Computed properties of LiCaScF6 (P-6)

LiCaScF6 was built from NaCaLuF6 (P3; itself a constructed crystal) by replacing Lu by Sc, then replacing Na by K, then replacing K by Li.

The geometry is from r2SCAN (our DFT code, 500 eV cutoff) under symmetry constraints. Values from the hybrid HSE06 (our DFT code) and PBEsol (our DFT code) follow a separate relaxation.

Computing times, on virtual CPUs of a shared AMD EPYC server
Method | k-points | One run
r2SCAN (our DFT code) | 5×5×8 | 24 s on 1 CPU
PBEsol (our DFT code) | 5×5×8 | 17 s on 1 CPU
HSE06 (our DFT code) | 3×3×5 | 42 s on 1 CPU
RPA@r2SCAN (VASP) | n/a | not given
One run is the wall time to compute the 9-atom cell from scratch, at fixed geometry with those k-points, plus any analysis of its bands, orbitals and charges, which differs between methods. Semilocal runs correct the energies, forces and stresses of HSE06 (our DFT code) for a coarse k-mesh, and a single run's time leaves them out. The RPA's time for a cell covers about twenty starts of its program, on the primitive cell and several k-meshes, which count as one run.

A machine-learned potential finds that this structure, once disturbed, distorts and gains at least 34 meV per atom. The HSE06 k-mesh is coarse, which can put its gap about 0.05 eV off.

The crystal is hexagonal (P-6). Its primitive cell in POSCAR format:
LiCaScF6
1.0
5.7182 0 0
-2.8591 4.9521 0
0 0 3.3905
F Li Ca Sc
6 1 1 1
Direct
0.0586 0.6924 0.7583
0.3076 0.3662 0.7583
0.6338 0.9414 0.7583
0.402 0.0988 0.2583
0.9012 0.3031 0.2583
0.6968 0.598 0.2583
0 0 0.7583
0.3333 0.6667 0.2583
0.6667 0.3333 0.7583

Li has 3 F at 1.95 Å.

Property | r2SCAN | HSE06 | PBEsol
Band gap (eV) | 6.92 | 8.67 | 6.34
Formation energy (eV/atom) | −3.959 | −3.812 | −3.677
Volume per atom (Å³) | 10.67 | 10.81 | 10.59
Bulk modulus (GPa) | n/a | 92 | 94
Harmonic-mean hole mass (m_e) | n/a | 5.43 | n/a
Mean electronic permittivity | 2.48 | n/a | 2.64

In r2SCAN the gap is indirect; the valence edge is mainly F p; the conduction edge is mainly Sc d.

At 0 K, r2SCAN finds it unstable, with imaginary vibration at the zone centre (down to 141i cm⁻¹). The RPA's numerical error is about 5 meV per atom in a crystal with a clear gap and 15 in one without, or at times three times that, so it doesn't resolve smaller differences. In RPA@r2SCAN (VASP), at the r2SCAN geometry, this crystal's formation energy from the elements is −3.884 eV/atom.